Relaxed surfaces of Pt8As8S16KNa7 (P1)

Miller indices refer to the conventional cell with roughly a = 11.6 Å, b = 11.5 Å, c = 6.6 Å, alpha = 89.8°, beta = 96.8°, gamma = 90.0°. A slab's termination, or an adsorbate's site, needn't be the most stable one. Unless it was free, the lattice is the bulk crystal's, which may come from another functional.

A (001) slab (16 As, 2 K, 14 Na, 16 Pt and 32 S atoms), relaxed in r2SCAN+rVV10 with the first 40 atoms held:
80
Lattice="11.4706 0 0 0.0054 11.6316 0 0 0 26.649" pbc="T T F"
S 5.047 10.91 11.049
S 5.047 5.067 11.14
As 3.555 8.004 11.113
As 3.552 2.198 11.159
As 9.294 2.216 11.218
S 10.77 5.077 11.185
As 9.284 7.986 11.191
S 10.782 10.893 11.172
Pt 0.005 1.408 11.728
Pt 5.735 1.408 11.689
Pt 2.873 4.413 11.728
Pt 0.007 7.22 11.722
Pt 5.732 7.219 11.669
Pt 2.883 10.23 11.664
Pt 8.599 10.22 11.718
Pt 8.6 4.42 11.792
As 6.391 9.447 12.199
S 2.184 0.733 12.281
S 7.899 0.731 12.296
As 0.698 3.626 12.286
As 6.415 3.62 12.29
S 2.188 6.564 12.282
S 7.889 6.566 12.34
As 0.724 9.434 12.251
S 5.928 9.759 14.309
S 0.357 3.93 14.424
S 6.046 3.927 14.42
S 0.478 9.737 14.399
Na 6.078 6.831 14.947
K 8.937 9.807 14.944
Na 0.385 1.053 15.01
Na 6.086 1.05 14.982
Na 3.22 3.969 14.983
Na 8.953 3.983 14.994
Na 0.376 6.828 14.986
Na 3.216 9.784 14.979
S 3.219 6.863 15.52
S 3.223 1.088 15.556
S 8.969 1.206 15.604
S 8.951 6.773 15.609
S 6.064 4.749 7.668
S 0.356 10.557 7.74
K 8.879 10.587 8.211
Na 2.865 10.555 8.43
Na 3.536 4.764 8.521
Na 8.565 4.753 8.498
Na 6.006 2.234 8.571
Na 5.999 7.247 8.603
Na 0.282 8.007 8.579
Na 0.275 1.448 8.66
S 3.136 1.932 9.038
S 3.138 7.62 9.009
S 8.872 1.953 9.099
S 8.865 7.592 9.093
S 5.615 10.626 9.121
S 11.362 4.77 9.274
As 3.687 7.244 17.628
S 5.174 10.092 17.603
As 3.681 1.432 17.671
S 5.169 4.271 17.681
As 9.276 7.188 17.739
As 9.283 1.416 17.761
S 10.786 10.158 17.902
S 10.775 4.342 17.996
Pt 2.989 9.49 18.146
Pt 0.071 0.649 18.189
Pt 5.831 0.64 18.214
Pt 2.983 3.677 18.178
Pt 0.075 6.464 18.189
Pt 5.835 6.466 18.204
Pt 8.599 3.612 18.343
As 0.838 8.652 18.335
Pt 8.607 9.411 18.266
As 0.834 2.836 18.364
S 2.281 0.004 18.797
S 2.29 5.836 18.79
S 7.941 5.774 18.911
S 7.954 11.567 18.852
As 6.417 2.844 19.023
As 6.413 8.679 18.987

A (011) slab (16 As, 2 K, 14 Na, 16 Pt and 32 S atoms), relaxed in r2SCAN+rVV10 with the first 34 atoms held:
80
Lattice="11.6316 0 0 -0.8047 13.1606 0 0 0 26.4038" pbc="T T F"
As 8 6.578 11.121
As 2.194 6.601 11.161
Pt 10.226 7.436 11.265
Pt 4.409 7.474 11.318
K 10.605 0.605 11.427
Na 4.781 0.614 11.479
S 0.729 8.345 11.457
S 6.559 8.344 11.458
S 10.907 5.252 11.805
S 5.064 5.295 11.885
S 2.004 0.901 12.017
S 7.571 0.921 12.012
S 9.732 10.88 12.447
S 3.925 10.995 12.411
Pt 1.405 4.968 12.704
Pt 7.216 4.963 12.684
Na 1.048 11.261 12.934
Na 6.823 11.259 12.907
As 9.445 4.654 13.47
As 3.618 4.676 13.563
As 7.985 1.642 14.031
As 2.215 1.645 14.06
Pt 10.219 2.499 14.148
Pt 4.419 2.533 14.214
S 0.73 3.39 14.304
S 6.564 3.423 14.337
Na 3.965 8.787 14.316
Na 9.78 8.79 14.309
S 5.076 0.348 14.764
S 10.893 0.333 14.757
S 1.084 9.067 14.816
S 6.859 9.055 14.781
S 9.757 6.103 15.073
S 3.924 6.054 15.229
As 9.928 1.319 7.693
As 4.44 1.508 7.803
S 1.504 0.207 8.329
As 7.963 11.566 8.263
Pt 10.176 12.487 8.418
S 7.434 0.192 8.642
Pt 4.406 12.593 8.602
Na 10.539 5.608 8.831
Na 4.753 5.632 8.909
As 2.185 11.907 8.87
S 10.887 10.272 9.041
S 1.873 5.794 9.149
S 7.66 5.784 9.111
S 5.063 10.322 9.066
S 10.475 2.805 9.176
S 4.726 2.831 9.455
Pt 1.389 9.986 9.927
Pt 7.214 9.958 9.883
Na 1.724 3.053 10.098
Na 7.665 3.05 10.109
As 9.43 9.624 10.68
As 3.64 9.651 10.717
Na 1.048 6.309 15.479
Na 6.859 6.296 15.472
Pt 0.6 13.121 15.553
Pt 6.411 13.134 15.56
As 2.809 12.799 16.418
As 8.624 12.832 16.416
As 7.183 9.691 16.843
As 1.374 9.677 16.883
Pt 3.599 10.616 17.089
Pt 9.407 10.632 17.062
S -0.087 11.505 17.135
S 5.731 11.508 17.133
K 9.896 4.56 17.772
S 9.648 1.157 18.029
Na 4.026 5.713 17.984
Pt 0.487 7.827 18.043
S 3.804 1.073 18.052
Pt 6.352 7.838 18.05
S 4.322 8.703 18.141
S 10.091 8.679 18.051
Na 0.95 0.954 18.34
Na 6.672 1.074 18.261
S 1.28 5.794 18.335
S 6.988 5.753 18.309

A (011) slab (16 As, 2 K, 14 Na, 16 Pt and 32 S atoms), relaxed in r2SCAN+rVV10 with the first 34 atoms held:
80
Lattice="11.6316 0 0 -0.8047 13.1606 0 0 0 26.4038" pbc="T T F"
As 8 6.578 11.121
As 2.194 6.601 11.161
Pt 10.226 7.436 11.265
Pt 4.409 7.474 11.318
K 10.605 0.605 11.427
Na 4.781 0.614 11.479
S 0.729 8.345 11.457
S 6.559 8.344 11.458
S 10.907 5.252 11.805
S 5.064 5.295 11.885
S 2.004 0.901 12.017
S 7.571 0.921 12.012
S 9.732 10.88 12.447
S 3.925 10.995 12.411
Pt 1.405 4.968 12.704
Pt 7.216 4.963 12.684
Na 1.048 11.261 12.934
Na 6.823 11.259 12.907
As 9.445 4.654 13.47
As 3.618 4.676 13.563
As 7.985 1.642 14.031
As 2.215 1.645 14.06
Pt 10.219 2.499 14.148
Pt 4.419 2.533 14.214
S 0.73 3.39 14.304
S 6.564 3.423 14.337
Na 3.965 8.787 14.316
Na 9.78 8.79 14.309
S 5.076 0.348 14.764
S 10.893 0.333 14.757
S 1.084 9.067 14.816
S 6.859 9.055 14.781
S 9.757 6.103 15.073
S 3.924 6.054 15.229
As 9.952 1.336 7.696
As 4.405 1.501 7.814
As 7.969 11.596 8.315
S 1.506 0.216 8.361
Pt 10.184 12.498 8.425
S 7.418 0.201 8.627
Pt 4.406 12.59 8.596
Na 10.543 5.627 8.83
As 2.187 11.889 8.845
Na 4.75 5.625 8.911
S 10.883 10.276 9.042
S 1.873 5.798 9.147
S 7.661 5.786 9.109
S 5.061 10.318 9.065
S 10.495 2.823 9.171
S 4.725 2.826 9.461
Pt 1.386 9.982 9.925
Pt 7.21 9.956 9.886
Na 1.743 3.059 10.105
Na 7.657 3.054 10.114
As 9.429 9.623 10.685
As 3.637 9.651 10.719
Na 1.052 6.312 15.482
Na 6.866 6.298 15.482
Pt 0.599 13.121 15.553
Pt 6.411 13.134 15.56
As 2.808 12.8 16.419
As 8.623 12.829 16.418
As 7.181 9.691 16.844
As 1.375 9.676 16.884
Pt 3.598 10.618 17.085
Pt 9.407 10.628 17.05
S -0.09 11.501 17.132
S 5.73 11.509 17.134
K 9.922 4.58 17.791
S 3.802 1.079 18.049
S 9.646 1.161 18.026
Na 4.052 5.696 17.986
Pt 0.495 7.818 18.03
Pt 6.352 7.837 18.046
S 10.08 8.627 17.955
S 4.311 8.681 18.095
Na 0.944 0.943 18.346
Na 6.675 1.071 18.264
S 7.02 5.765 18.332
S 1.314 5.802 18.362

A (10-1) slab (16 As, 2 K, 14 Na, 16 Pt and 32 S atoms), relaxed in r2SCAN+rVV10 with the first 30 atoms held:
80
Lattice="11.4706 0 0 0.0485 12.6475 0 0 0 27.3812" pbc="T T F"
S 3.223 2.915 11.89
S 8.969 3.041 11.87
S 5.09 6.728 12.058
S 10.813 6.76 12.092
S 2.231 8.6 12.264
S 7.932 8.632 12.313
S 5.971 12.383 12.35
S 0.521 12.411 12.439
Na 3.211 0.103 12.911
K 8.932 0.104 12.87
Pt 2.916 6.472 12.9
Pt 8.643 6.511 12.951
As 3.595 4.281 13.555
As 9.337 4.327 13.597
As 0.741 6.086 13.784
As 6.459 6.083 13.79
Pt 5.778 3.878 14.418
Na 0.419 10.222 14.443
Na 6.121 10.205 14.408
Pt 0.048 3.898 14.45
S 3.262 10.528 14.882
S 5.085 1.724 14.968
S 8.995 10.497 15.005
S 10.82 1.773 15.083
S 2.227 3.606 15.273
S 7.942 3.612 15.286
S 6.089 7.445 15.456
S 0.4 7.45 15.458
Pt 2.92 1.459 15.846
Pt 8.637 1.478 15.898
As 5.018 2.083 7.942
As 10.824 2.148 8.012
Pt 0.92 0.596 8.805
Pt 6.641 0.592 8.77
Na 0.243 7.306 8.848
S 5.226 11.483 8.857
S 5.43 3.954 9.013
Na 5.912 6.98 8.966
S 3.129 7.645 8.971
S 8.882 7.726 9.004
S 10.946 11.524 8.955
S 11.375 3.997 9.085
S 3.027 1.172 9.343
S 8.722 1.218 9.37
Pt 3.082 11.469 9.782
Pt 8.792 11.506 9.832
Na 2.914 4.824 9.904
Na 9.028 5.092 10.078
As 3.591 9.194 10.47
As 9.318 9.245 10.541
As 6.523 11.045 10.692
As 0.858 11.058 10.734
Na 6.071 2.425 11.325
Na 0.364 2.409 11.401
Pt 5.79 8.844 11.394
Pt 0.064 8.873 11.431
Na 3.237 7.965 16.004
Na 8.972 7.887 16.109
As 3.729 11.906 16.518
As 9.447 11.926 16.605
As 0.74 1.101 16.789
As 6.421 1.109 16.76
Na 0.684 5.243 17.239
Na 5.668 5.523 17.491
Pt 0.222 11.513 17.504
Pt 5.962 11.507 17.47
S 0.182 9.178 18.042
S 5.935 9.185 18.03
S 5.877 2.582 18.302
S 0.501 2.574 18.403
S 2.787 6.504 18.395
S 8.197 6.463 18.446
S 2.388 11.548 18.374
S 8.098 11.534 18.423
Pt 3.857 9.835 18.6
Pt 9.557 9.793 18.618
K 8.883 3.292 18.741
Na 3.221 1.951 18.816
As 2.235 8.347 19.428
As 7.87 8.369 19.464

A (01-1) slab (16 As, 2 K, 14 Na, 16 Pt and 32 S atoms), relaxed in r2SCAN+rVV10 with the first 34 atoms held:
80
Lattice="11.6316 0 0 0.794 13.2362 0 0 0 26.2371" pbc="T T F"
S 1.884 8.538 11.129
S 7.659 8.562 11.101
S 10.531 11.5 11.478
S 0.73 2.821 11.644
S 4.724 11.59 11.559
S 6.564 2.81 11.689
S 5.064 5.873 12.046
S 10.907 5.92 11.969
Na 7.622 11.299 12.039
Na 1.847 11.276 12.054
Pt 1.405 5.003 12.184
Pt 7.216 5.017 12.17
As 9.445 4.183 12.305
As 3.618 4.115 12.371
As 2.194 7.163 12.799
As 8 7.186 12.759
K 9.806 0.615 13.438
Na 3.981 0.574 13.472
Pt 4.409 7.474 13.63
Pt 10.226 7.499 13.571
S 1.205 0.258 13.994
S 6.772 0.273 14.008
S 3.924 3.386 14.407
S 9.757 3.546 14.369
S 0.729 7.799 14.45
S 6.559 7.797 14.45
Na 6.828 3.099 14.85
Na 1.048 3.073 14.875
S 10.887 10.849 14.905
S 5.071 10.851 14.921
Pt 1.403 9.968 15.044
Pt 7.215 9.971 15.039
As 9.429 9.087 15.146
As 3.621 9.091 15.189
Na 4.93 3.314 7.951
S 10.302 8.401 7.963
S 4.545 8.328 8.105
Pt 11.147 10.421 8.246
S 1.51 11.329 8.213
Na 7.559 8.367 8.317
Pt 5.239 10.402 8.331
S 7.281 11.27 8.252
S 7.659 3.648 8.403
S 2.15 3.794 8.491
K 10.606 4.948 8.553
S 10.887 0.871 9.199
Pt 1.396 0.008 9.274
S 5.094 0.824 9.302
Pt 8.022 13.189 9.293
Na 2.843 6.451 9.434
As 10.256 12.25 9.452
As 4.401 12.261 9.507
As 7.998 2.161 9.949
As 2.22 2.176 10
Pt 10.221 2.492 10.781
Na 10.588 8.803 10.765
Pt 4.421 2.436 10.883
Na 4.803 8.903 10.919
As 2.182 12.132 15.688
As 7.978 12.163 15.689
Na 9.791 5.602 16.2
Na 4.104 5.521 16.253
Pt 4.422 12.453 16.502
Pt 10.206 12.459 16.477
S 1.098 5.276 16.837
S 6.998 5.185 16.857
S 3.944 8.249 17.187
S 9.753 8.271 17.156
S 12.357 12.821 17.303
Na 6.899 7.98 17.398
Na 1.051 8.079 17.409
S 6.558 12.752 17.376
As 2.821 1.146 17.535
S 10.011 2.631 17.578
Pt 0.6 1.865 17.732
Pt 6.468 1.779 17.845
S 4.304 2.642 17.96
As 8.678 0.858 18.078
As 7.539 3.794 18.444
As 1.373 3.952 18.493

A (01-1) slab (16 As, 2 K, 14 Na, 16 Pt and 32 S atoms), relaxed in r2SCAN+rVV10 with the first 34 atoms held:
80
Lattice="11.6316 0 0 0.794 13.2362 0 0 0 26.2371" pbc="T T F"
S 1.884 8.538 11.129
S 7.659 8.562 11.101
S 10.531 11.5 11.478
S 0.73 2.821 11.644
S 4.724 11.59 11.559
S 6.564 2.81 11.689
S 5.064 5.873 12.046
S 10.907 5.92 11.969
Na 7.622 11.299 12.039
Na 1.847 11.276 12.054
Pt 1.405 5.003 12.184
Pt 7.216 5.017 12.17
As 9.445 4.183 12.305
As 3.618 4.115 12.371
As 2.194 7.163 12.799
As 8 7.186 12.759
K 9.806 0.615 13.438
Na 3.981 0.574 13.472
Pt 4.409 7.474 13.63
Pt 10.226 7.499 13.571
S 1.205 0.258 13.994
S 6.772 0.273 14.008
S 3.924 3.386 14.407
S 9.757 3.546 14.369
S 0.729 7.799 14.45
S 6.559 7.797 14.45
Na 6.828 3.099 14.85
Na 1.048 3.073 14.875
S 10.887 10.849 14.905
S 5.071 10.851 14.921
Pt 1.403 9.968 15.044
Pt 7.215 9.971 15.039
As 9.429 9.087 15.146
As 3.621 9.091 15.189
Na 4.929 3.316 7.951
S 10.273 8.402 7.955
S 4.525 8.337 8.095
Na 7.539 8.344 8.317
Pt 5.246 10.4 8.336
Pt 11.134 10.414 8.254
S 1.517 11.284 8.288
S 7.291 11.257 8.282
S 7.659 3.654 8.407
S 2.149 3.795 8.491
K 10.606 4.951 8.544
S 10.889 0.867 9.203
Pt 1.395 0.002 9.283
S 5.094 0.825 9.299
Pt 8.023 13.192 9.295
Na 2.834 6.454 9.426
As 10.254 12.249 9.452
As 4.404 12.26 9.506
As 7.998 2.163 9.949
As 2.219 2.174 9.998
Pt 10.222 2.492 10.781
Na 10.585 8.803 10.761
Pt 4.42 2.436 10.883
Na 4.8 8.904 10.915
As 2.185 12.131 15.687
As 7.978 12.162 15.685
Na 4.082 5.526 16.247
Na 9.796 5.605 16.199
Pt 4.424 12.449 16.504
Pt 10.21 12.458 16.475
S 1.097 5.27 16.846
S 6.984 5.196 16.859
S 3.941 8.252 17.188
S 9.751 8.272 17.157
S 12.36 12.816 17.304
Na 6.893 7.994 17.398
Na 1.05 8.071 17.407
S 6.562 12.755 17.374
As 2.821 1.13 17.561
S 10.029 2.638 17.598
Pt 0.603 1.859 17.74
Pt 6.46 1.788 17.842
S 4.301 2.647 17.938
As 8.675 0.883 18.036
As 7.512 3.808 18.444
As 1.407 3.94 18.495

A (100) slab (8 As, 1 K, 7 Na, 8 Pt and 16 S atoms), relaxed in r2SCAN+rVV10 with the first 20 atoms held:
40
Lattice="6.5775 0 0 0.0751 11.4704 0 0 0 25.5123" pbc="T T F"
As 1.587 6.4 10.647
As 1.545 0.682 10.652
S 3.628 0.328 11.214
S 3.662 6.016 11.21
Na 4.197 3.187 11.32
Na 4.244 8.92 11.335
Pt 0.91 2.862 11.366
Pt 1.01 8.588 11.38
S 0.261 5.04 11.943
S 0.342 10.763 11.958
S 1.194 2.175 13.568
S 1.289 7.875 13.577
Pt 0.529 5.723 14.143
Na 3.833 0.345 14.158
Na 3.832 6.048 14.157
S 4.515 8.917 14.18
Pt 0.619 11.468 14.151
S 4.378 3.185 14.258
As 6.562 9.279 14.847
As 6.444 3.551 14.855
S 1.72 2.138 7.652
S 1.782 7.871 7.657
Pt 1.224 0.044 8.471
Na 4.567 0.487 8.537
Pt 1.252 5.779 8.463
Na 4.593 6.23 8.532
S 5.062 3.319 8.604
S 5.134 9.049 8.64
As 0.616 3.533 9.046
As 0.693 9.264 9.064
As 0.849 0.709 16.457
As 0.82 6.377 16.455
S 2.994 0.624 16.859
S 2.937 6.062 16.879
Pt 0.17 2.937 17.047
Na 3.49 3.367 16.953
Pt 0.302 8.65 17.039
K 3.6 9.101 17.365
S 6.237 5.036 17.854
S 6.516 10.75 17.914

A (10-1) slab (24 As, 3 K, 21 Na, 24 Pt and 48 S atoms), relaxed in r2SCAN+rVV10 with the first 52 atoms held:
120
Lattice="11.4706 0 0 0.0485 12.6475 0 0 0 33.3853" pbc="T T F"
Na 3.211 0.103 12.911
K 8.932 0.104 12.87
Pt 2.916 6.472 12.9
Pt 8.643 6.511 12.951
As 3.595 4.281 13.555
As 9.337 4.327 13.597
As 0.741 6.086 13.784
As 6.459 6.083 13.79
Pt 5.778 3.878 14.418
Na 0.419 10.222 14.443
Na 6.121 10.205 14.408
Pt 0.048 3.898 14.45
S 3.262 10.528 14.882
S 5.085 1.724 14.968
S 8.995 10.497 15.005
S 10.82 1.773 15.083
S 2.227 3.606 15.273
S 7.942 3.612 15.286
S 6.089 7.445 15.456
S 0.4 7.45 15.458
Pt 2.92 1.459 15.846
Pt 8.637 1.478 15.898
Na 3.263 7.772 15.917
Na 8.996 7.789 15.919
As 3.641 11.915 16.523
As 9.37 11.941 16.599
As 6.429 1.064 16.708
As 0.762 1.08 16.76
Na 0.428 5.288 17.445
Na 6.129 5.272 17.422
Pt 5.818 11.53 17.405
Pt 0.093 11.559 17.45
S 3.266 5.6 17.894
S 9.012 5.726 17.875
S 5.133 9.414 18.063
S 10.856 9.446 18.096
S 2.274 11.285 18.268
S 7.975 11.317 18.317
S 0.516 2.448 18.443
S 5.966 2.421 18.354
Na 3.254 2.788 18.915
K 8.975 2.79 18.874
Pt 2.959 9.158 18.904
Pt 8.686 9.196 18.955
As 3.638 6.967 19.559
As 9.38 7.012 19.601
As 0.784 8.772 19.788
As 6.502 8.768 19.794
Na 6.116 0.242 20.413
Na 0.413 0.26 20.448
Pt 5.821 6.564 20.422
Pt 0.091 6.584 20.455
As 5.041 2.064 7.949
As 10.844 2.139 8.027
Pt 6.672 0.565 8.748
Pt 0.951 0.576 8.779
Na 0.234 7.119 8.838
S 5.255 11.451 8.77
Na 5.907 6.908 8.899
S 3.125 7.554 8.934
S 8.888 7.642 8.943
S 10.972 11.499 8.861
S 5.45 3.915 9.063
S 11.382 3.967 9.148
S 3.061 1.131 9.338
S 8.75 1.181 9.375
Pt 3.115 11.415 9.702
Pt 8.828 11.458 9.761
Na 2.912 4.74 9.92
Na 8.974 5.017 10.07
As 3.618 9.133 10.39
As 9.354 9.185 10.445
As 0.886 10.982 10.62
As 6.555 10.971 10.589
Pt 0.093 8.821 11.348
Pt 5.818 8.787 11.311
Na 6.019 2.343 11.355
Na 0.325 2.343 11.451
S 8.916 3.014 11.915
S 3.176 2.868 11.951
S 5.1 6.697 12.032
S 10.82 6.741 12.07
S 2.265 8.613 12.213
S 7.97 8.635 12.233
S 5.967 12.248 12.273
S 0.512 12.272 12.353
S 3.258 0.666 20.96
S 5.177 4.406 21.04
S 8.968 0.631 21.106
S 10.877 4.455 21.127
S 2.281 6.306 21.287
S 7.995 6.341 21.319
S 6.08 10.147 21.427
S 0.401 10.127 21.455
Pt 3.008 4.181 21.909
Pt 8.722 4.236 22.004
Na 3.238 10.698 21.991
Na 8.972 10.613 22.1
As 3.762 2.002 22.613
As 9.468 2.034 22.711
As 0.817 3.826 22.842
As 6.504 3.861 22.865
Na 0.727 7.96 23.251
Na 5.701 8.289 23.529
Pt 0.25 1.594 23.57
Pt 5.996 1.599 23.554
S 0.252 11.897 24.063
S 6.012 11.912 24.05
S 0.553 5.317 24.436
S 5.927 5.356 24.371
S 2.846 9.223 24.382
S 8.249 9.188 24.445
S 2.41 1.622 24.454
S 8.125 1.613 24.523
Pt 3.93 12.548 24.635
Pt 9.63 12.508 24.664
K 8.937 6.054 24.83
Na 3.273 4.735 24.869
As 2.297 11.056 25.439
As 7.928 11.085 25.485
